Relaxed crystal structures

Sc6RuTe2 (P-62m), relaxed in r2SCAN:
{"group": "P-62m", "cell": {"a": 7.734, "c": 3.837}, "sites": [["Sc", "3f", 0.3871, 0, 0], ["Sc", "3g", 0.7621, 0, 0.5], ["Ru", "1a", 0, 0, 0], ["Te", "2d", "1/3", "2/3", 0.5]]}

Sc3Co3SnGe2 (P-62m), relaxed in r2SCAN:
{"group": "P-62m", "cell": {"a": 7.002, "c": 3.486}, "sites": [["Sc", "3f", 0.4108, 0, 0], ["Co", "3g", 0.7219, 0, 0.5], ["Sn", "1a", 0, 0, 0], ["Ge", "2d", "1/3", "2/3", 0.5]]}

Sc3Co3InGe2 (P-62m), relaxed in r2SCAN:
{"group": "P-62m", "cell": {"a": 6.821, "c": 3.725}, "sites": [["Sc", "3f", 0.4263, 0, 0], ["Co", "3g", 0.733, 0, 0.5], ["In", "1a", 0, 0, 0], ["Ge", "2d", "1/3", "2/3", 0.5]]}

Sc3Co3Sn2Ge (P-62m), relaxed in r2SCAN:
{"group": "P-62m", "cell": {"a": 7.214, "c": 3.491}, "sites": [["Sc", "3f", 0.3745, 0, 0], ["Co", "3g", 0.753, 0, 0.5], ["Ge", "1a", 0, 0, 0], ["Sn", "2d", "1/3", "2/3", 0.5]]}

Sc3Co3Ge2As (P-62m), relaxed in r2SCAN:
{"group": "P-62m", "cell": {"a": 6.738, "c": 3.555}, "sites": [["Sc", "3f", 0.4021, 0, 0], ["Co", "3g", 0.749, 0, 0.5], ["As", "1a", 0, 0, 0], ["Ge", "2d", "1/3", "2/3", 0.5]]}

Sc3Co3Ge2As (P-62m), relaxed in PBEsol:
{"group": "P-62m", "cell": {"a": 6.333, "c": 3.796}, "sites": [["Sc", "3f", 0.4223, 0, 0], ["Co", "3g", 0.7658, 0, 0.5], ["As", "1a", 0, 0, 0], ["Ge", "2d", "1/3", "2/3", 0.5]]}

Sc3Co3SnSi2 (P-62m), relaxed in r2SCAN:
{"group": "P-62m", "cell": {"a": 6.897, "c": 3.503}, "sites": [["Sc", "3f", 0.4147, 0, 0], ["Co", "3g", 0.7179, 0, 0.5], ["Sn", "1a", 0, 0, 0], ["Si", "2d", "1/3", "2/3", 0.5]]}

Sc3Co3Ga2Sn (P-62m), relaxed in r2SCAN:
{"group": "P-62m", "cell": {"a": 7.062, "c": 3.488}, "sites": [["Sc", "3f", 0.4137, 0, 0], ["Co", "3g", 0.7264, 0, 0.5], ["Sn", "1a", 0, 0, 0], ["Ga", "2d", "1/3", "2/3", 0.5]]}
